Relaxed structures: amorphous Ti66Hf28La6 oxide

A learned potential made each cell by melting and quenching, and DFT then relaxed it at 0 K.

A cell of the glass, with its volume free (Hf9La2O65Ti22), relaxed in r2SCAN+rVV10:
98
Lattice="10.5852 0 0 0 10.5852 0 0 0 10.5852" pbc="T T T"
Ti 9.764 1.591 0.126
O 3.535 7.286 0.082
O 1.197 8.837 0.348
O 6.41 5.625 0.519
O 3.63 10.07 0.563
O 1.928 3.527 0.881
Ti 7.397 3.94 0.884
O 9.482 5.116 1.004
O 9.084 10.531 1.036
O 6.059 2.756 1.12
Hf 3.079 5.339 1.053
O 0.746 1.075 1.191
O 8.277 7.736 1.224
Ti 7.601 9.368 1.348
O 8.875 2.714 1.42
O 5.769 8.414 1.463
O 3.895 1.802 1.597
Hf 10.311 7.063 1.561
O 1.64 6.514 1.79
Ti 6.27 6.756 2.02
La 2.847 8.58 2.308
O 4.538 6.238 2.396
Hf 2.127 2.302 2.495
O 7.517 4.793 2.619
Ti 9.491 4.089 2.667
O 0.231 8.623 2.824
Hf 10.262 10.483 2.753
Ti 5.214 2.312 2.92
O 2.914 4.27 2.915
O 0.388 3.088 3.236
O 8.131 9.573 3.159
O 1.73 0.298 3.315
O 9.934 5.88 3.345
O 6.616 1.454 3.494
O 5.283 3.959 3.683
O 6.965 7.107 3.729
O 3.638 1.874 4.034
Ti 3.833 5.275 4.158
O 9.612 0.978 4.339
O 8.695 3.363 4.266
O 2.986 7.016 4.355
O 3.914 9.585 4.624
Hf 7.031 4.659 4.652
Ti 7.62 8.523 4.69
Ti 2.787 0.475 4.967
Ti 10.581 2.623 5.134
Hf 7.748 1.459 5.209
Ti 9.916 6.083 5.166
O 9.274 8.037 5.269
O 6.691 10.184 5.259
O 5.366 5.757 5.381
O 0.348 4.473 5.54
O 1.453 1.747 5.613
O 3.03 4.589 5.627
O 6.601 3.024 5.773
O 8.351 5.612 5.822
O 1.629 9.439 5.832
O 0.812 6.966 5.94
Ti 2.58 7.803 5.907
Ti 5.125 9.81 6.215
O 6.733 7.962 6.317
O 4.119 0.764 6.4
Ti 0.002 8.804 6.547
O 9.433 2.386 6.611
O 4.254 8.148 6.673
O 9.563 10.271 6.801
La 4.511 3.138 6.908
Ti 1.59 5.067 6.924
Ti 5.542 6.829 6.954
O 7.454 0.946 7.269
O 2.586 6.589 7.528
O 2.309 3.632 7.839
O 5.827 5.036 7.762
Ti 9.377 1.094 7.881
O 0.128 5.17 8.068
O 5.467 9.9 8.143
O 0.46 8.402 8.156
O 8.304 6.365 8.783
Ti 6.619 0.606 8.871
O 5.706 7.275 8.889
O 2.929 9.147 8.88
O 5.459 1.99 8.999
O 0.192 0.738 9.155
Ti 6.718 5.677 9.22
Hf 1.76 7.378 9.409
O 8.353 1.285 9.521
Ti 9.597 5.269 9.522
Ti 1.635 3.525 9.612
O 2.756 1.835 9.703
O 7.841 4.104 9.702
O 10.414 3.235 9.791
O 1.983 5.352 9.865
Hf 4.758 8.842 9.93
Hf 1.94 10.472 10.03
O 10.476 6.81 10.148
O 4.248 4.157 10.283
O 6.558 10.06 10.401
Ti 4.41 2.441 10.487

A cell of the glass, with its volume free (Hf10La2O67Ti22), relaxed in r2SCAN+rVV10:
101
Lattice="10.7386 0 0 0 10.7386 0 0 0 10.7386" pbc="T T T"
Ti 2.139 3.531 0.313
O 5.339 6.391 0.285
O 7.938 6.445 0.286
Ti 0.045 8.329 0.286
Ti 6.497 7.8 0.75
O 9.156 4.271 0.81
O 7.956 9.27 0.825
O 3.019 2.088 0.943
O 10.307 6.671 1.013
O 2.98 10.015 1.113
Ti 9.65 2.543 1.241
O 2.891 4.843 1.292
O 5.484 1.397 1.416
O 5.461 9.245 1.351
O 0.693 3.185 1.47
Ti 6.73 10.649 1.476
O 8.316 1.274 1.752
O 0.07 9.224 1.865
O 7.022 4.581 2.025
Hf 8.688 5.976 2.224
O 3.289 7.166 2.301
Ti 3.885 1.917 2.514
O 7.057 7.385 2.513
Hf 3.329 9.119 2.819
Ti 3.597 5.516 2.941
O 4.582 3.583 3.027
O 9.939 2.347 3.178
O 6.844 0.098 3.364
O 3.995 0.247 3.539
O 2.321 2.223 3.482
Hf 0.819 3.641 3.508
O 9.57 7.402 3.507
O 10.136 5.082 3.584
Ti 10.56 8.977 3.625
Ti 8.486 1.231 3.65
Hf 6.35 4.16 3.878
O 5.091 5.847 4.036
O 4.984 8.689 3.991
O 1.65 9.382 4.011
O 2.222 5.151 4.129
O 9.357 10.245 4.064
O 7.756 5.73 4.215
O 7.353 2.485 4.372
Hf 6.431 7.392 4.435
Hf 5.58 10.454 4.932
Ti 9.526 6.262 5.103
La 2.232 0.812 5.341
O 7.219 9.01 5.299
O 4.891 1.72 5.406
O 0.771 2.976 5.399
O 3.224 7.359 5.5
O 9.395 1.241 5.594
O 9.939 8.283 5.687
O 9.282 4.479 6.01
Ti 2.28 5.96 5.963
O 6.377 4.195 6.065
O 0.396 6.214 6.178
Hf 8.755 10.079 6.223
Ti 9.985 2.763 6.344
O 3.948 9.932 6.278
O 6.926 0.46 6.351
Ti 6.252 2.228 6.471
O 8.091 6.519 6.568
O 3.292 4.784 6.866
O 5.508 7.581 6.856
Ti 3.795 8.347 7.08
Ti 7.792 4.704 7.201
O 2.607 1.887 7.254
O 8.041 2.767 7.292
O 0.156 10.009 7.259
Hf 0.151 7.913 7.466
O 2.085 7.378 7.659
Ti 3.568 3.19 7.815
O 8.376 8.768 7.793
Ti 6.974 7.387 7.924
O 10.627 2.209 7.96
O 5.351 2.528 8.051
O 8.758 0.56 8.346
O 6.788 5.629 8.605
Ti 0.065 0.427 8.782
O 9.104 4.399 8.841
Ti 8.789 2.471 9.019
O 3.86 8.676 8.954
O 10.147 7.111 9.143
O 1.684 0.189 9.407
O 2.873 3.764 9.366
O 6.625 8.289 9.51
Hf 8.055 9.794 9.59
O 4.268 0.715 9.693
O 10.091 9.704 9.882
O 7.35 2.861 10.056
Ti 10.015 5.53 10.144
La 3.121 6.442 10.071
Ti 3.176 10.087 10.066
O 0.927 4.991 10.154
O 6.812 0.427 10.298
O 10.001 1.754 10.346
Ti 5.517 1.902 10.314
O 1.707 8.181 10.484
O 5.095 3.655 10.643
Hf 6.733 4.772 10.711

A cell of the glass, with its volume free (Hf9La2O65Ti22), relaxed in r2SCAN+rVV10:
98
Lattice="10.4886 0 0 0 10.4886 0 0 0 10.4886" pbc="T T T"
O 8.02 3.868 0.043
O 0.768 8.226 0.038
Ti 4.717 2.656 0.122
O 3.322 9.354 0.078
Ti 10.262 1.198 0.183
O 9.546 6.073 0.183
O 9.372 9.933 0.33
O 3.075 3.394 0.373
O 2.824 6.724 0.495
O 4.551 0.928 0.638
O 1.3 0.954 0.839
O 5.169 7.903 0.859
O 7.605 8.092 0.863
O 10.137 3.021 0.954
Ti 8.117 6.384 1.328
Hf 0.765 6.606 1.312
O 6.004 3.116 1.446
Ti 4.65 6.28 1.526
Ti 4.815 9.73 1.52
Hf 8.223 3.027 1.894
O 8.928 1.076 2.055
Hf 8.521 9.389 2.13
O 6.331 5.877 2.169
O 9.512 7.458 2.24
O 6.43 9.96 2.192
La 1.841 2.816 2.296
O 3.71 4.717 2.605
O 8.67 4.941 2.59
O 0.904 5.094 2.752
O 1.867 7.29 3.044
O 3.681 9.757 2.954
Ti 5.226 3.511 3.111
O 0.175 9.789 3.17
O 4.195 2.159 3.453
O 9.826 2.959 3.532
O 4.34 6.875 3.464
O 7.001 2.571 3.598
Hf 1.923 9.137 3.827
Ti 9.95 4.712 3.948
Ti 2.644 5.703 3.94
O 8.26 10.017 4.05
Hf 9.732 0.939 4.113
O 7.455 7.53 4.186
O 1.261 1.419 4.326
Ti 5.977 6.451 4.269
O 2.153 3.987 4.538
O 5.81 4.589 4.571
La 4.88 0.441 5.076
O 8.429 4.688 5.249
Ti 7.276 3.179 5.293
O 0.251 5.78 5.37
O 2.848 9.97 5.471
O 8.568 1.88 5.63
O 1.193 8.145 5.592
Hf 8.341 8.702 5.58
Ti 1.718 2.576 5.719
O 2.934 6.115 5.836
O 5.412 6.961 5.917
O 9.907 10.2 6.05
O 3.534 2.304 6.207
O 6.025 2.463 6.311
O 0.116 3.264 6.347
O 6.817 9.615 6.346
Ti 9.343 5.4 6.745
O 8.834 7.092 6.737
Ti 1.361 6.641 6.789
Hf 1.387 9.741 6.92
O 1.329 1.243 7.035
Hf 9.788 1.578 7.314
Ti 4.524 6.183 7.293
O 5.112 0.551 7.623
Ti 4.585 2.797 7.592
O 5.814 4.855 7.561
O 0.321 5.45 7.933
O 3.491 4.314 8.13
O 8.443 4.375 8.105
O 0.738 8.083 8.073
Ti 6.82 10.34 8.068
O 2.922 9.466 8.226
O 8.011 1.097 8.27
O 2.782 6.647 8.348
O 5.25 7.39 8.5
O 10.473 10.4 8.663
O 7.984 8.751 8.751
O 3.613 1.856 8.998
O 10.325 2.396 9.091
Ti 6.845 4.549 9.109
Ti 4.07 0.103 9.226
O 5.894 2.901 9.191
Ti 9.803 8.896 9.321
Ti 2.381 8.129 9.586
Hf 9.947 4.273 9.686
O 5.833 9.806 9.655
Ti 2.988 5.026 9.797
Ti 6.432 7.942 9.771
O 7.1 6.177 9.968
O 1.218 4.993 10.441
O 4.766 5.138 10.455

A cell of the glass, with its volume free (Hf9La2O65Ti22), relaxed in r2SCAN+rVV10:
98
Lattice="10.5524 0 0 0 10.5524 0 0 0 10.5524" pbc="T T T"
O 3.758 8.412 0.037
O 0.051 7.683 0.057
O 10.319 0.84 0.308
Hf 6.473 1.746 0.345
Ti 1.935 7.974 0.371
O 6.393 8.26 0.403
Ti 5.91 6.538 0.751
Ti 4.765 9.666 0.924
O 3.112 4.276 0.973
O 3.491 0.348 1.118
Ti 3.522 2.546 1.084
O 10.347 3.554 1.237
O 9.231 6.037 1.17
O 9.024 9.188 1.211
Ti 1.416 0.645 1.325
O 6.911 5.084 1.432
O 8.068 2.315 1.501
O 6.455 0.104 1.634
O 1.236 9.343 1.622
O 5.358 2.84 1.69
O 1.583 6.778 1.809
O 4.688 6.217 2.101
Hf 8.814 0.393 2.218
Hf 8.761 4.259 2.262
Hf 10.225 7.723 2.264
O 2.263 2.041 2.429
O 0.125 0.934 2.739
Hf 2.731 5.332 2.685
O 4.848 8.865 2.668
Ti 5.679 4.544 2.901
O 9.33 9.226 3.489
Ti 6.119 10.254 3.493
O 9.606 6.036 3.578
O 4.165 4.145 3.686
O 1.387 4.401 3.8
O 7.613 0.722 3.875
O 9.668 3.472 3.926
Hf 0.912 2.323 4.046
O 7.109 3.994 3.969
Ti 4.873 7.591 4.048
O 3.181 6.774 4.118
O 0.924 8.066 4.074
O 4.939 0.724 4.158
O 6.045 6.17 4.223
O 6.41 8.803 4.709
Ti 10.399 5.029 4.855
Ti 10.415 9.393 4.936
O 2.595 2.062 5.085
O 10.354 0.741 5.209
La 6.117 2.157 5.444
Ti 2.213 7.705 5.497
Ti 7.164 5.41 5.614
O 4.205 8.27 5.703
O 1.196 6.086 5.921
O 1.608 9.505 5.883
O 9.532 8.23 5.991
O 0.489 3.145 6.11
O 8.912 5.212 6.114
Ti 5.979 8.934 6.523
O 6.978 6.97 6.587
O 8.16 2.266 6.725
Ti 2.304 2.575 6.752
O 6.439 4.269 6.839
O 5.739 0.2 6.96
Hf 9.992 1.513 7.023
O 4.235 2.301 7.238
Ti 8.637 7.528 7.34
O 7.621 9.2 7.442
O 3.796 6.078 7.512
O 2.198 7.904 7.539
O 1.468 1.244 7.646
Ti 1.589 9.816 7.786
O 10.192 10.176 7.917
O 2.33 4.014 7.957
Hf 1.487 5.848 7.991
Ti 8.033 3.597 8.11
O 10.229 6.78 8.11
O 3.38 10.196 8.161
Ti 4.621 0.816 8.35
O 5.414 8.402 8.293
Ti 3.874 7.426 8.648
O 9.651 2.735 8.741
La 4.647 4.196 8.659
O 8.202 5.228 8.999
O 6.843 2.853 9.205
O 8.463 7.956 9.313
Ti 6.984 9.194 9.323
O 0.376 4.871 9.598
O 1.41 9.439 9.617
O 2.385 6.621 9.661
O 7.999 0.074 9.793
O 5.109 6.169 9.783
O 4.489 2.172 9.945
Ti 9.561 6.138 9.88
Hf 9.891 9.583 9.949
O 5.556 10.541 9.851
Ti 0.324 3.011 10.21
O 1.878 2.087 10.485

A cell of the glass, with its volume free (Hf10La2O67Ti22), relaxed in r2SCAN+rVV10:
101
Lattice="10.617 0 0 0 10.617 0 0 0 10.617" pbc="T T T"
O 1.151 0.166 0.021
O 7.093 5.73 0.006
O 4.927 7.76 0.012
Ti 9.142 8.084 0.221
O 3.403 9.898 0.395
Ti 1.581 9.012 0.589
O 6.736 3.117 0.736
O 9.917 6.482 0.657
Ti 4.893 3.453 0.771
Ti 1.434 3.641 0.806
O 4.423 5.319 0.8
O 7.49 8.147 0.94
O 2.985 2.602 0.96
Ti 6.129 6.668 1.114
Hf 5.308 9.527 1.062
O 10.481 8.874 1.441
O 10.6 2.975 1.499
O 2.514 7.554 1.521
O 6.811 0.251 1.569
O 1.82 4.741 2.244
O 8.607 4.221 2.49
O 4.535 0.32 2.616
O 5.25 8.306 2.636
O 1.986 9.853 2.639
O 10.055 0.73 2.701
O 4.943 3.594 2.662
O 6.405 5.813 2.678
La 10.32 5.811 2.945
Ti 9.47 2.538 3.045
Ti 6.862 4.089 3.083
Ti 0.081 9.824 3.204
Ti 6.282 0.793 3.344
O 7.53 2.149 3.315
Ti 2.753 7.981 3.282
Hf 3.221 4.523 3.693
O 3.791 6.537 3.836
Hf 3.02 0.472 3.957
O 1.17 7.621 4.023
O 2.911 2.5 4.119
O 10.455 3.611 4.106
O 9.438 8.856 4.08
O 7.018 10.187 4.401
O 7.319 7.352 4.542
Hf 5.332 7.746 4.733
O 3.615 9.203 4.694
O 5.345 1.614 4.783
O 7.04 4.287 4.844
O 1.596 5.158 4.949
O 1.03 10.477 4.945
O 9.426 1.581 5.011
O 9.73 5.928 5.239
Ti 8.082 8.895 5.248
O 4.027 4.342 5.524
Ti 4.072 2.479 5.781
Ti 10.501 4.205 5.917
Ti 1.207 6.676 5.921
O 5.634 6.278 6.045
O 3.137 0.808 6.071
Hf 7.75 5.778 6.06
Ti 10.451 0.819 6.207
La 7.466 1.92 6.329
O 2.759 7.409 6.252
O 6.056 8.872 6.396
O 0.826 2.565 6.485
O 8.884 3.979 6.623
Hf 2.398 9.438 6.615
O 9.007 10.074 6.572
O 8.411 7.672 6.782
O 5.575 3.054 6.945
O 0.561 8.35 6.921
Hf 4.843 4.99 7.371
O 0.586 5.508 7.368
O 5.563 0.666 7.474
O 3.349 3.097 7.618
O 1.156 0.192 7.682
Ti 9.605 8.681 7.769
O 9.553 1.441 7.924
Ti 1.881 1.978 7.907
O 6.901 5.174 7.871
O 3.78 9.221 8.008
Ti 5.515 9.58 7.987
O 3.737 6.132 8.488
Ti 4.943 2.136 8.6
O 3.336 1.03 8.843
O 6.986 2.17 8.9
O 9.281 7.296 9.054
Hf 10.603 5.778 9.337
O 5.12 3.873 9.386
O 9.586 9.658 9.44
Ti 10.169 0.877 9.517
O 1.164 2.354 9.542
Hf 7.454 4.146 9.531
O 9.415 4.281 9.483
O 6.335 10.096 9.748
O 1.534 7.838 9.84
O 1.672 5.099 10.24
Hf 3.259 6.573 10.296
Ti 7.022 1.137 10.53
Ti 2.848 0.985 10.563
O 8.844 1.347 10.614
O 4.96 1.575 10.55

A cell of the glass, with its volume free (Hf9La2O65Ti22), relaxed in r2SCAN+rVV10:
98
Lattice="10.5398 0 0 0 10.5398 0 0 0 10.5398" pbc="T T T"
O 2.774 3.882 0.255
O 2.492 7.982 0.253
O 4.902 8.905 0.321
Hf 2.82 1.794 0.445
O 8.448 5.732 0.587
O 0.294 4.225 0.758
Ti 9.267 3.122 0.884
O 0.052 8.079 0.901
Hf 4.365 6.99 0.987
Ti 10.265 10.307 1.183
Hf 8.684 7.58 1.323
O 9.509 1.46 1.563
O 4.039 0.906 1.69
O 5.299 5.421 1.829
O 2.576 6.083 1.898
Ti 1.641 8.132 1.947
Hf 5.489 10.111 1.937
O 1.778 2.414 2.055
Ti 1.947 4.386 2.182
O 6.651 8.089 2.172
O 9.134 9.479 2.306
O 1.226 9.948 2.301
O 7.105 0.471 2.466
O 8.801 3.649 2.592
O 3.645 8.453 2.553
O 6.228 2.911 2.934
Ti 5.377 4.374 3.294
O 8.769 6.911 3.276
O 0.664 4.937 3.385
Hf 7.894 1.869 3.549
O 3.455 3.87 3.478
O 0.799 7.531 3.496
La 2.527 0.97 3.736
Ti 6.869 7.17 3.771
O 4.891 10.21 3.928
O 7.031 5.238 4.042
Hf 9.189 5.04 4.06
O 5.087 6.846 4.159
O 9.818 1.298 4.396
Ti 4.205 8.394 4.406
La 9.804 9.241 4.65
Ti 1.372 6.354 4.866
O 2.698 7.766 5.096
O 7.077 8.401 5.097
O 1.31 10.096 5.143
O 6.955 1.021 5.171
O 8.553 3.398 5.172
O 1.67 2.724 5.268
O 5.282 4.03 5.32
Ti 10.388 2.617 5.527
Ti 3.371 3.755 5.471
O 2.703 5.352 5.636
Ti 5.38 0.442 5.748
O 3.996 1.673 5.697
O 0.038 4.862 5.718
O 8.404 6.107 5.859
Ti 6.835 4.753 6.064
O 0.51 7.39 6.145
O 4.215 9.436 6.096
Hf 2.202 9.149 6.658
O 6.038 6.163 6.823
Ti 7.183 7.654 6.874
O 8.841 8.698 7.048
O 10.207 1.97 7.216
Hf 9.904 6.059 7.302
O 3.676 3.612 7.435
O 5.396 0.994 7.668
O 7.493 3.997 7.661
O 2.509 0.373 7.751
Ti 3.69 1.747 7.76
O 0.482 9.702 7.835
O 6.207 8.759 7.935
O 2.834 7.82 8.005
O 7.779 1.288 8.311
Ti 8.815 2.72 8.314
O 8.172 6.652 8.312
O 9.797 4.503 8.632
O 1.729 5.193 8.627
Ti 9.585 8.789 8.728
Ti 0.746 0.755 8.838
O 0.147 7.299 8.842
O 1.926 2.413 8.947
Ti 3.814 4.347 9.24
Ti 2.073 7.004 9.292
Ti 6.308 1.641 9.368
O 5.548 4.279 9.479
O 4.354 2.065 9.574
Ti 0.857 3.882 9.552
Hf 7.313 5.273 9.562
O 10.142 2.32 9.699
Ti 6.331 8.672 9.728
O 3.728 6.086 9.805
O 9.821 10.344 9.813
O 6.124 6.873 10.141
O 8.143 8.599 10.148
O 7.775 3.134 10.16
O 6.365 0.247 10.386
O 1.53 0.367 10.454
